Relaxed structures from a DFT study of Ru on Rh's site at the intrinsic stacking fault on (111) in Rh (Fm-3m)

They can include metastable forms and reference structures, such as a clean host or a free molecule. Learned potentials proposed many of the starting structures, and made any amorphous part.

A guest at one site (Rh131Ru), relaxed in r2SCAN:
132
Lattice="8.0634 -4.6554 0 0 9.3109 0 0 0 24.1441" pbc="T T T"
Rh 4.032 -2.328 -0.002
Rh 6.72 -2.328 -0.002
Rh 0 0 -0.001
Rh 2.688 0 -0.001
Rh 5.376 0 -0.002
Rh 1.344 2.328 -0.001
Rh 4.031 2.327 -0.002
Rh 6.719 2.328 -0.002
Rh 0 4.655 -0.002
Rh 2.688 4.655 -0.002
Rh 5.376 4.655 -0.002
Rh 1.344 6.984 -0.002
Rh 5.376 -3.104 2.192
Rh 1.344 -0.776 2.194
Rh 4.033 -0.777 2.195
Rh 6.72 -0.776 2.192
Rh 0 1.552 2.194
Rh 2.688 1.552 2.194
Rh 5.375 1.551 2.192
Rh 1.344 3.881 2.195
Rh 4.031 3.879 2.192
Rh 6.718 3.879 2.195
Rh 0 6.208 2.192
Rh 2.688 6.208 2.192
Rh 6.72 -3.879 4.389
Rh 2.687 -1.551 4.389
Rh 5.375 -1.551 4.385
Rh 1.344 0.776 4.391
Rh 4.031 0.776 4.389
Rh 6.72 0.776 4.388
Rh 0 3.103 4.389
Rh 2.688 3.103 4.389
Rh 5.377 3.104 4.385
Rh 1.344 5.43 4.385
Rh 4.032 5.431 4.388
Rh 0.001 7.759 4.389
Rh 4.031 -2.327 6.586
Rh 6.717 -2.326 6.58
Rh 0 0 6.59
Rh 2.687 0 6.59
Rh 5.375 0 6.586
Rh 1.344 2.327 6.59
Rh 4.034 2.329 6.58
Rh 6.72 2.328 6.586
Rh 0 4.655 6.586
Rh 2.688 4.655 6.586
Rh 5.376 4.656 6.586
Rh 1.344 6.98 6.58
Rh 5.378 -3.104 8.777
Rh 1.344 -0.764 8.797
Rh 4.037 -0.779 8.776
Rh 6.721 -0.777 8.777
Rh 0.01 1.546 8.797
Rh 2.678 1.546 8.797
Rh 5.374 1.551 8.777
Rh 1.344 3.886 8.776
Rh 4.03 3.878 8.777
Rh 6.714 3.876 8.776
Rh 0.001 6.209 8.777
Rh 2.687 6.209 8.777
Rh 6.73 -3.881 10.966
Rh 5.377 -1.553 10.965
Rh 2.684 -1.542 10.966
Ru 1.344 0.776 10.974
Rh 4.021 0.775 10.966
Rh 6.72 0.776 10.967
Rh 0.006 3.095 10.966
Rh 2.682 3.095 10.966
Rh 5.374 3.103 10.965
Rh 1.344 5.433 10.965
Rh 4.032 5.431 10.967
Rh 0.004 7.769 10.966
Rh 5.376 -3.105 13.173
Rh 1.344 -0.773 13.156
Rh 4.036 -0.778 13.177
Rh 6.721 -0.776 13.173
Rh 0.002 1.551 13.156
Rh 2.686 1.551 13.156
Rh 5.375 1.551 13.173
Rh 1.344 3.885 13.177
Rh 4.031 3.88 13.173
Rh 6.715 3.877 13.177
Rh -0.001 6.208 13.173
Rh 2.688 6.208 13.173
Rh 6.722 -3.881 15.362
Rh 5.378 -1.553 15.364
Rh 2.688 -1.549 15.362
Rh 1.344 0.776 15.363
Rh 4.03 0.774 15.362
Rh 6.72 0.776 15.364
Rh 0.002 3.103 15.362
Rh 2.685 3.103 15.362
Rh 5.373 3.102 15.364
Rh 1.344 5.434 15.364
Rh 4.032 5.431 15.364
Rh 0 7.762 15.362
Rh 4.032 -2.328 17.556
Rh 6.72 -2.328 17.554
Rh 0 0 17.554
Rh 2.688 0 17.554
Rh 5.376 0 17.556
Rh 1.344 2.328 17.554
Rh 4.031 2.327 17.554
Rh 6.719 2.327 17.556
Rh 0 4.656 17.556
Rh 2.688 4.656 17.556
Rh 5.375 4.655 17.556
Rh 1.344 6.984 17.554
Rh 5.375 -3.103 19.753
Rh 1.344 -0.776 19.753
Rh 4.032 -0.776 19.754
Rh 6.719 -0.776 19.753
Rh 0 1.552 19.753
Rh 2.688 1.552 19.753
Rh 5.376 1.552 19.753
Rh 1.344 3.879 19.754
Rh 4.032 3.88 19.753
Rh 6.72 3.88 19.754
Rh 0 6.207 19.753
Rh 2.688 6.207 19.753
Rh 6.72 -3.879 21.948
Rh 2.688 -1.552 21.948
Rh 5.376 -1.552 21.948
Rh 1.344 0.776 21.947
Rh 4.032 0.776 21.948
Rh 6.72 0.776 21.948
Rh 0 3.103 21.948
Rh 2.688 3.103 21.948
Rh 5.375 3.104 21.948
Rh 1.344 5.432 21.948
Rh 4.032 5.431 21.948
Rh 0 7.759 21.948

A guest at one site (Rh131Ru), relaxed in r2SCAN:
132
Lattice="8.0634 -4.6554 0 0 9.3109 0 0 0 24.1441" pbc="T T T"
Rh 4.032 -2.328 -0.002
Rh 6.719 -2.328 -0.002
Rh -0.001 0 0
Rh 2.688 0 -0.001
Rh 5.376 0 0
Rh 1.344 2.328 -0.001
Rh 4.031 2.328 -0.001
Rh 6.72 2.328 -0.002
Rh 0 4.656 -0.002
Rh 2.688 4.656 0
Rh 5.376 4.656 -0.002
Rh 1.344 6.983 -0.002
Rh 5.376 -3.104 2.193
Rh 1.345 -0.776 2.193
Rh 4.031 -0.776 2.193
Rh 6.718 -0.775 2.191
Rh 0.001 1.552 2.193
Rh 2.688 1.552 2.195
Rh 5.375 1.552 2.193
Rh 1.344 3.879 2.193
Rh 4.032 3.879 2.193
Rh 6.721 3.88 2.191
Rh 0 6.207 2.193
Rh 2.688 6.206 2.191
Rh 6.72 -3.879 4.388
Rh 5.375 -1.551 4.388
Rh 8.061 -1.55 4.382
Rh 1.345 0.776 4.391
Rh 4.031 0.776 4.391
Rh 6.719 0.776 4.388
Rh 2.688 3.102 4.391
Rh 5.379 3.105 4.382
Rh 1.344 5.43 4.388
Rh 4.032 5.43 4.388
Rh 0.001 7.76 4.388
Rh 2.688 7.756 4.382
Rh 4.032 -2.327 6.586
Rh 6.72 -2.328 6.586
Rh 2.688 0.009 6.597
Rh 5.38 -0.003 6.583
Rh 1.352 2.323 6.597
Rh 4.024 2.323 6.597
Rh 6.719 2.327 6.586
Rh 0.001 4.655 6.586
Rh 2.688 4.661 6.583
Rh 5.375 4.655 6.586
Rh 8.059 4.653 6.583
Rh 1.344 6.984 6.586
Rh 5.376 -3.104 8.777
Rh 1.352 -0.762 8.776
Rh 4.024 -0.762 8.776
Rh 6.72 -0.776 8.775
Rh 0.016 1.552 8.776
Ru 2.688 1.552 8.789
Rh 5.36 1.552 8.776
Rh 1.351 3.866 8.776
Rh 4.024 3.866 8.776
Rh 6.72 3.88 8.775
Rh 0 6.207 8.777
Rh 2.688 6.207 8.775
Rh 6.719 -3.879 10.963
Rh 5.375 -1.552 10.963
Rh 8.06 -1.55 10.969
Rh 1.344 0.776 10.954
Rh 4.032 0.776 10.954
Rh 6.72 0.776 10.963
Rh 2.688 3.104 10.954
Rh 5.379 3.105 10.969
Rh 1.344 5.431 10.963
Rh 4.032 5.431 10.963
Rh 0 7.759 10.963
Rh 2.688 7.755 10.969
Rh 5.376 -3.104 13.174
Rh 1.344 -0.776 13.174
Rh 4.031 -0.776 13.174
Rh 6.719 -0.776 13.176
Rh 0 1.552 13.174
Rh 2.688 1.552 13.174
Rh 5.376 1.552 13.174
Rh 1.343 3.879 13.174
Rh 4.032 3.879 13.174
Rh 6.72 3.88 13.176
Rh 0 6.207 13.174
Rh 2.688 6.207 13.176
Rh 6.72 -3.879 15.364
Rh 2.688 -1.552 15.366
Rh 5.375 -1.551 15.364
Rh 1.344 0.776 15.363
Rh 4.031 0.776 15.363
Rh 6.719 0.776 15.364
Rh 0 3.104 15.366
Rh 2.688 3.103 15.363
Rh 5.376 3.104 15.366
Rh 1.344 5.431 15.364
Rh 4.032 5.431 15.364
Rh 0.001 7.759 15.364
Rh 4.032 -2.328 17.556
Rh 6.719 -2.328 17.556
Rh 0 0 17.556
Rh 2.688 0 17.556
Rh 5.375 0 17.556
Rh 1.344 2.328 17.556
Rh 4.032 2.328 17.556
Rh 6.72 2.328 17.556
Rh 0 4.656 17.556
Rh 2.688 4.655 17.556
Rh 5.376 4.656 17.556
Rh 1.344 6.983 17.556
Rh 5.376 -3.104 19.753
Rh 1.344 -0.776 19.754
Rh 4.032 -0.776 19.754
Rh 6.72 -0.776 19.754
Rh 0 1.552 19.754
Rh 2.688 1.552 19.753
Rh 5.375 1.552 19.754
Rh 1.344 3.879 19.754
Rh 4.032 3.879 19.754
Rh 6.72 3.88 19.754
Rh 0 6.207 19.753
Rh 2.688 6.207 19.754
Rh 6.72 -3.88 21.948
Rh 2.688 -1.551 21.948
Rh 5.376 -1.552 21.948
Rh 1.344 0.776 21.949
Rh 4.032 0.776 21.949
Rh 6.719 0.776 21.948
Rh 0 3.103 21.948
Rh 2.688 3.104 21.949
Rh 5.375 3.103 21.948
Rh 1.344 5.431 21.948
Rh 4.032 5.431 21.948
Rh 0 7.759 21.948

A guest at one site (Rh131Ru), relaxed in r2SCAN:
132
Lattice="8.0634 -4.6554 0 0 9.3109 0 0 0 24.1441" pbc="T T T"
Rh 6.719 -2.328 -0.001
Rh 0 0 0
Rh 2.687 0 -0.001
Rh 5.376 0 -0.001
Rh 1.344 2.327 -0.001
Rh 6.72 2.328 -0.001
Rh 2.688 4.655 -0.001
Rh 5.376 4.656 -0.001
Rh 1.343 6.983 -0.001
Rh 5.373 -3.102 2.188
Rh 1.343 -0.775 2.196
Rh 4.031 -0.776 2.193
Rh 6.72 -0.777 2.193
Rh 0 1.551 2.196
Rh 2.691 1.554 2.188
Rh 5.376 1.552 2.193
Rh 1.344 3.879 2.193
Rh 4.032 3.88 2.193
Rh 6.721 3.88 2.196
Rh 0 6.204 2.188
Rh 2.687 6.208 2.193
Rh 6.727 -3.884 4.399
Rh 2.692 -1.554 4.385
Rh 5.376 -1.553 4.388
Rh 1.336 0.772 4.399
Rh 4.031 0.776 4.388
Rh 6.72 0.777 4.388
Rh 0 3.108 4.385
Rh 2.687 3.103 4.388
Rh 5.371 3.101 4.385
Rh 1.344 5.433 4.388
Rh 4.033 5.431 4.388
Rh 0 7.768 4.399
Rh 4.031 -2.327 6.584
Rh 6.726 -2.34 6.584
Ru 0 0 6.585
Rh 2.674 0 6.584
Rh 5.376 0 6.584
Rh 1.337 2.315 6.584
Rh 4.032 2.328 6.584
Rh 6.727 2.34 6.584
Rh 0 4.655 6.584
Rh 2.688 4.655 6.584
Rh 5.39 4.656 6.584
Rh 1.337 6.995 6.584
Rh 5.371 -3.101 8.778
Rh 1.335 -0.771 8.763
Rh 4.03 -0.775 8.774
Rh 6.719 -0.778 8.774
Rh 0 1.542 8.763
Rh 2.692 1.554 8.778
Rh 5.377 1.553 8.774
Rh 1.344 3.878 8.774
Rh 4.033 3.881 8.774
Rh 6.728 3.884 8.763
Rh 0 6.202 8.778
Rh 2.686 6.208 8.774
Rh 6.721 -3.88 10.961
Rh 2.691 -1.554 10.97
Rh 5.376 -1.552 10.965
Rh 1.342 0.775 10.961
Rh 4.031 0.776 10.965
Rh 6.72 0.776 10.965
Rh 0 3.107 10.97
Rh 2.688 3.103 10.965
Rh 5.373 3.102 10.97
Rh 1.344 5.432 10.965
Rh 4.032 5.431 10.965
Rh 0 7.761 10.961
Rh 5.375 -3.103 13.175
Rh 1.344 -0.776 13.173
Rh 4.032 -0.776 13.177
Rh 6.719 -0.776 13.177
Rh 0 1.552 13.173
Rh 2.688 1.552 13.175
Rh 5.376 1.552 13.177
Rh 1.344 3.88 13.177
Rh 4.032 3.88 13.177
Rh 6.719 3.879 13.173
Rh 0 6.207 13.175
Rh 2.688 6.207 13.177
Rh 6.72 -3.88 15.364
Rh 2.688 -1.552 15.365
Rh 5.375 -1.552 15.365
Rh 1.343 0.776 15.364
Rh 4.032 0.776 15.365
Rh 6.72 0.776 15.365
Rh 0 3.103 15.365
Rh 2.688 3.104 15.365
Rh 5.376 3.104 15.365
Rh 1.344 5.431 15.365
Rh 4.032 5.432 15.365
Rh 0 7.76 15.364
Rh 4.032 -2.328 17.557
Rh 6.72 -2.328 17.557
Rh 0 0 17.556
Rh 2.687 0 17.557
Rh 5.376 0 17.556
Rh 1.344 2.327 17.557
Rh 4.032 2.328 17.557
Rh 6.72 2.328 17.557
Rh 0 4.656 17.557
Rh 2.688 4.655 17.556
Rh 5.376 4.655 17.557
Rh 1.344 6.984 17.557
Rh 5.376 -3.104 19.754
Rh 1.344 -0.776 19.755
Rh 4.032 -0.776 19.754
Rh 6.72 -0.776 19.754
Rh 0 1.552 19.755
Rh 2.688 1.552 19.754
Rh 5.376 1.552 19.754
Rh 1.344 3.88 19.754
Rh 4.032 3.879 19.754
Rh 6.72 3.88 19.755
Rh 0 6.207 19.754
Rh 2.688 6.207 19.754
Rh 6.72 -3.88 21.949
Rh 5.376 -1.552 21.948
Rh 1.344 0.776 21.949
Rh 4.032 0.776 21.948
Rh 6.72 0.776 21.948
Rh 2.688 3.104 21.948
Rh 1.344 5.431 21.948
Rh 4.032 5.431 21.948
Rh 0 7.759 21.949
Rh 2.689 -1.552 21.95
Rh 0 3.105 21.95
Rh 5.375 3.103 21.95
Rh 4.031 -2.327 24.141
Rh 4.033 2.328 24.141
Rh 0 4.654 24.141

A guest at one site (Rh131Ru), relaxed in r2SCAN:
132
Lattice="8.0634 -4.6554 0 0 9.3109 0 0 0 24.1441" pbc="T T T"
Rh 4.032 -2.326 0
Rh 6.721 -2.328 0
Rh 2.688 0.008 0.011
Rh 1.351 2.324 0.011
Rh 4.025 2.324 0.011
Rh 6.718 2.327 0
Rh 0.001 4.655 0
Rh 5.375 4.655 0
Rh 1.344 6.984 0
Rh 5.376 -3.104 2.192
Rh 1.351 -0.763 2.192
Rh 4.024 -0.763 2.192
Rh 6.72 -0.776 2.193
Rh 0.015 1.552 2.192
Ru 2.688 1.552 2.192
Rh 5.361 1.552 2.192
Rh 1.351 3.867 2.192
Rh 4.024 3.867 2.192
Rh 6.719 3.879 2.193
Rh 0 6.207 2.192
Rh 2.688 6.207 2.193
Rh 6.721 -3.879 4.385
Rh 5.375 -1.551 4.385
Rh 8.059 -1.549 4.388
Rh 1.351 0.78 4.374
Rh 4.024 0.78 4.374
Rh 6.718 0.776 4.385
Rh 2.688 3.095 4.374
Rh 5.38 3.106 4.388
Rh 1.344 5.43 4.385
Rh 4.031 5.43 4.385
Rh 0.001 7.76 4.385
Rh 2.688 7.754 4.388
Rh 4.031 -2.327 6.583
Rh 6.72 -2.328 6.583
Rh 2.688 0.001 6.58
Rh 5.379 -0.002 6.589
Rh 1.345 2.327 6.58
Rh 4.031 2.327 6.58
Rh 6.719 2.328 6.583
Rh 0 4.655 6.583
Rh 2.688 4.659 6.589
Rh 5.375 4.655 6.583
Rh 8.06 4.654 6.589
Rh 1.344 6.984 6.583
Rh 5.376 -3.104 8.775
Rh 1.344 -0.775 8.775
Rh 4.032 -0.775 8.775
Rh 6.721 -0.777 8.778
Rh 0.001 1.552 8.775
Rh 2.688 1.552 8.773
Rh 5.375 1.552 8.775
Rh 1.344 3.879 8.775
Rh 4.031 3.879 8.775
Rh 6.718 3.879 8.778
Rh 0 6.207 8.775
Rh 2.688 6.209 8.778
Rh 6.72 -3.879 10.966
Rh 5.376 -1.552 10.966
Rh 8.062 -1.551 10.964
Rh 1.344 0.776 10.964
Rh 4.031 0.776 10.964
Rh 6.719 0.776 10.966
Rh 2.688 3.103 10.964
Rh 5.377 3.104 10.964
Rh 1.344 5.431 10.966
Rh 4.032 5.431 10.966
Rh 0 7.759 10.966
Rh 2.688 7.758 10.964
Rh 5.376 -3.104 13.176
Rh 1.344 -0.776 13.175
Rh 4.032 -0.776 13.175
Rh 6.719 -0.776 13.176
Rh 0 1.552 13.175
Rh 2.688 1.552 13.174
Rh 5.375 1.552 13.175
Rh 1.344 3.879 13.175
Rh 4.032 3.879 13.175
Rh 6.72 3.88 13.176
Rh 0 6.207 13.176
Rh 2.688 6.207 13.176
Rh 6.72 -3.879 15.365
Rh 2.688 -1.551 15.365
Rh 5.376 -1.552 15.365
Rh 1.344 0.776 15.365
Rh 4.032 0.776 15.365
Rh 6.719 0.776 15.365
Rh 0 3.103 15.365
Rh 2.688 3.104 15.365
Rh 5.375 3.103 15.365
Rh 1.344 5.431 15.365
Rh 4.032 5.431 15.365
Rh 0 7.759 15.365
Rh 4.032 -2.328 17.556
Rh 6.72 -2.328 17.556
Rh -0.001 0 17.558
Rh 2.688 0 17.558
Rh 5.376 0 17.558
Rh 1.344 2.328 17.558
Rh 4.031 2.328 17.558
Rh 6.72 2.328 17.556
Rh 0 4.655 17.556
Rh 2.688 4.656 17.558
Rh 5.376 4.655 17.556
Rh 1.344 6.983 17.556
Rh 5.376 -3.104 19.755
Rh 1.344 -0.776 19.755
Rh 4.031 -0.776 19.755
Rh 6.718 -0.775 19.752
Rh 0 1.552 19.755
Rh 2.688 1.552 19.756
Rh 5.375 1.552 19.755
Rh 1.344 3.879 19.755
Rh 4.032 3.879 19.755
Rh 6.721 3.88 19.752
Rh 0 6.207 19.755
Rh 2.688 6.206 19.752
Rh 6.72 -3.88 21.949
Rh 5.375 -1.551 21.949
Rh 8.061 -1.55 21.944
Rh 6.719 0.776 21.949
Rh 5.378 3.105 21.944
Rh 1.344 5.431 21.949
Rh 4.031 5.431 21.949
Rh 0 7.76 21.949
Rh 2.688 7.756 21.944
Rh 1.345 0.776 21.952
Rh 4.031 0.776 21.952
Rh 2.688 3.103 21.952
Rh 5.38 -0.002 24.141
Rh 2.688 4.66 24.141
Rh 8.059 4.653 24.141

A guest at one site (Rh131Ru), relaxed in r2SCAN:
132
Lattice="8.0634 -4.6554 0 0 9.3109 0 0 0 24.1441" pbc="T T T"
Rh 4.032 -2.328 -0.002
Rh 6.727 -2.34 -0.002
Ru 0 0 -0.002
Rh 2.673 0 -0.002
Rh 5.376 0 -0.002
Rh 1.337 2.315 -0.002
Rh 4.032 2.328 -0.002
Rh 6.727 2.34 -0.002
Rh 0 4.655 -0.002
Rh 2.688 4.655 -0.002
Rh 5.39 4.655 -0.002
Rh 1.337 6.996 -0.002
Rh 5.371 -3.101 2.194
Rh 1.337 -0.772 2.179
Rh 4.03 -0.775 2.191
Rh 6.72 -0.777 2.191
Rh 0 1.543 2.179
Rh 2.692 1.554 2.194
Rh 5.377 1.553 2.191
Rh 1.344 3.878 2.191
Rh 4.033 3.88 2.191
Rh 6.727 3.884 2.179
Rh 0 6.202 2.194
Rh 2.687 6.208 2.191
Rh 6.72 -3.88 4.383
Rh 2.691 -1.554 4.391
Rh 5.376 -1.552 4.386
Rh 1.343 0.775 4.383
Rh 4.031 0.776 4.386
Rh 6.72 0.776 4.386
Rh 0 3.107 4.391
Rh 2.687 3.103 4.386
Rh 5.373 3.102 4.391
Rh 1.344 5.432 4.386
Rh 4.032 5.431 4.386
Rh 0 7.76 4.383
Rh 4.033 -2.328 6.586
Rh 6.72 -2.328 6.583
Rh 0 0 6.581
Rh 2.687 0 6.583
Rh 5.376 0 6.583
Rh 1.343 2.327 6.583
Rh 4.031 2.327 6.586
Rh 6.719 2.328 6.583
Rh 0 4.656 6.586
Rh 2.688 4.655 6.583
Rh 5.376 4.655 6.583
Rh 1.344 6.984 6.583
Rh 5.375 -3.103 8.774
Rh 1.344 -0.776 8.775
Rh 4.032 -0.776 8.777
Rh 6.719 -0.776 8.777
Rh 0 1.552 8.775
Rh 2.688 1.552 8.774
Rh 5.376 1.552 8.777
Rh 1.344 3.88 8.777
Rh 4.032 3.879 8.777
Rh 6.72 3.88 8.775
Rh 0 6.206 8.774
Rh 2.688 6.207 8.777
Rh 6.72 -3.88 10.965
Rh 2.687 -1.551 10.966
Rh 5.376 -1.552 10.966
Rh 1.344 0.776 10.965
Rh 4.032 0.776 10.966
Rh 6.72 0.776 10.966
Rh 0 3.103 10.966
Rh 2.688 3.103 10.966
Rh 5.376 3.104 10.966
Rh 1.344 5.431 10.966
Rh 4.032 5.431 10.966
Rh 0 7.759 10.965
Rh 5.376 -3.104 13.175
Rh 1.344 -0.776 13.176
Rh 4.032 -0.776 13.175
Rh 6.72 -0.776 13.175
Rh 0 1.552 13.176
Rh 2.687 1.551 13.175
Rh 5.376 1.552 13.175
Rh 1.344 3.88 13.175
Rh 4.032 3.879 13.175
Rh 6.72 3.88 13.176
Rh 0 6.208 13.175
Rh 2.688 6.207 13.175
Rh 6.72 -3.88 15.366
Rh 2.688 -1.552 15.367
Rh 5.376 -1.552 15.364
Rh 1.344 0.776 15.366
Rh 4.032 0.776 15.364
Rh 6.719 0.776 15.364
Rh 0 3.104 15.367
Rh 2.688 3.104 15.364
Rh 5.375 3.103 15.367
Rh 1.344 5.431 15.364
Rh 4.032 5.431 15.364
Rh 0 7.759 15.366
Rh 4.031 -2.327 17.555
Rh 6.719 -2.328 17.557
Rh 0 0 17.559
Rh 2.687 0 17.557
Rh 5.376 0 17.557
Rh 1.344 2.327 17.557
Rh 4.033 2.328 17.555
Rh 6.72 2.328 17.557
Rh 0 4.654 17.555
Rh 2.688 4.655 17.557
Rh 5.376 4.656 17.557
Rh 1.343 6.983 17.557
Rh 5.373 -3.102 19.749
Rh 2.691 1.554 19.749
Rh 0 6.204 19.749
Rh 1.343 -0.775 19.758
Rh 4.031 -0.776 19.755
Rh 6.72 -0.776 19.755
Rh 0 1.551 19.758
Rh 5.376 1.552 19.755
Rh 1.344 3.879 19.755
Rh 4.032 3.88 19.755
Rh 6.72 3.88 19.758
Rh 2.687 6.208 19.755
Rh 2.692 -1.554 21.947
Rh 5.377 -1.553 21.95
Rh 4.03 0.775 21.95
Rh 6.72 0.777 21.95
Rh 0 3.108 21.947
Rh 2.687 3.103 21.95
Rh 5.371 3.101 21.947
Rh 1.344 5.433 21.95
Rh 4.033 5.431 21.95
Rh 6.727 -3.884 21.961
Rh 1.337 0.772 21.961
Rh 0 7.767 21.961
